Relaxed structures: WSSe on PdS2

In the stack, the two sheets are strained by up to about 3% to share a cell.

The stack (Pd14S51Se23W23), relaxed in r2SCAN+rVV10:
111
Lattice="11.9084 0 0 2.489 17.5539 0 0 0 21.8487" pbc="T T F"
S 5.745 0.798 6.996
S 10.291 1.554 7.012
S 0.993 3.312 6.97
S 5.549 4.06 7.005
S 8.164 5.816 6.991
S 12.706 6.573 7.01
S 3.411 8.322 6.991
S 7.967 9.082 6.99
S 10.575 10.835 6.985
S 3.21 11.593 7
S 5.823 13.337 6.991
S 10.376 14.097 7
S 12.987 15.845 6.997
S 5.629 16.607 6.993
Pd 11.906 0 7.662
Pd 3.579 1.253 7.66
Pd 7.155 2.505 7.661
Pd 10.737 3.758 7.658
Pd 2.406 5.011 7.651
Pd 5.998 6.263 7.65
Pd 9.571 7.525 7.658
Pd 1.249 8.774 7.66
Pd 4.817 10.031 7.653
Pd 8.408 11.279 7.653
Pd 11.982 12.542 7.663
Pd 3.661 13.791 7.661
Pd 7.234 15.043 7.653
Pd 10.819 16.296 7.664
S 8.771 0.947 8.297
S 1.403 1.724 8.284
S 4.026 3.461 8.289
S 8.566 4.221 8.305
S 11.181 5.962 8.288
S 3.829 6.715 8.279
S 6.436 8.476 8.256
S 10.991 9.238 8.289
S 1.695 10.985 8.287
S 6.234 11.742 8.298
S 8.853 13.481 8.275
S 13.402 14.253 8.31
S 4.12 16.001 8.287
S 8.644 16.75 8.299
Se 10.404 0.672 11.616
Se 1.705 1.429 11.636
Se 4.919 2.194 11.617
Se 8.129 2.959 11.619
Se 11.346 3.726 11.607
Se 2.648 4.492 11.612
Se 5.865 5.256 11.606
Se 9.081 6.024 11.613
Se 12.303 6.788 11.619
Se 3.6 7.555 11.632
Se 6.82 8.303 11.638
Se 10.021 9.064 11.63
Se 13.241 9.827 11.624
Se 4.55 10.593 11.613
Se 7.771 11.357 11.617
Se 10.981 12.122 11.606
Se 2.288 12.886 11.613
Se 5.501 13.654 11.606
Se 8.715 14.424 11.625
Se 11.927 15.179 11.611
Se 3.227 15.939 11.625
Se 6.452 16.705 11.611
Se 9.675 17.47 11.624
W 0.305 0.176 13.329
W 3.525 0.939 13.324
W 6.738 1.704 13.323
W 9.954 2.467 13.315
W 1.256 3.232 13.317
W 4.473 3.992 13.311
W 7.689 4.757 13.312
W 10.904 5.521 13.311
W 2.21 6.284 13.321
W 5.421 7.045 13.324
W 8.638 7.807 13.331
W 11.849 8.573 13.325
W 3.157 9.342 13.327
W 6.372 10.101 13.321
W 9.589 10.864 13.32
W 12.801 11.627 13.314
W 4.111 12.39 13.313
W 7.32 13.155 13.314
W 10.539 13.916 13.315
W 13.748 14.677 13.318
W 5.058 15.442 13.314
W 8.274 16.212 13.322
W 11.493 16.97 13.319
S 4.916 2.203 14.848
S 8.133 2.965 14.846
S 11.344 3.729 14.844
S 2.655 4.487 14.844
S 5.867 5.248 14.843
S 9.085 6.009 14.846
S 12.296 6.776 14.848
S 4.554 10.601 14.849
S 7.767 11.362 14.846
S 10.984 12.123 14.844
S 2.289 12.883 14.843
S 5.501 13.65 14.843
S 8.717 14.412 14.845
S 11.929 15.174 14.846
S 3.238 15.932 14.85
S 6.453 16.699 14.849
S 10.393 0.676 14.851
S 1.701 1.44 14.852
S 3.6 7.544 14.853
S 6.812 8.306 14.855
S 10.03 9.071 14.855
S 13.242 9.837 14.851
S 9.673 17.465 14.851
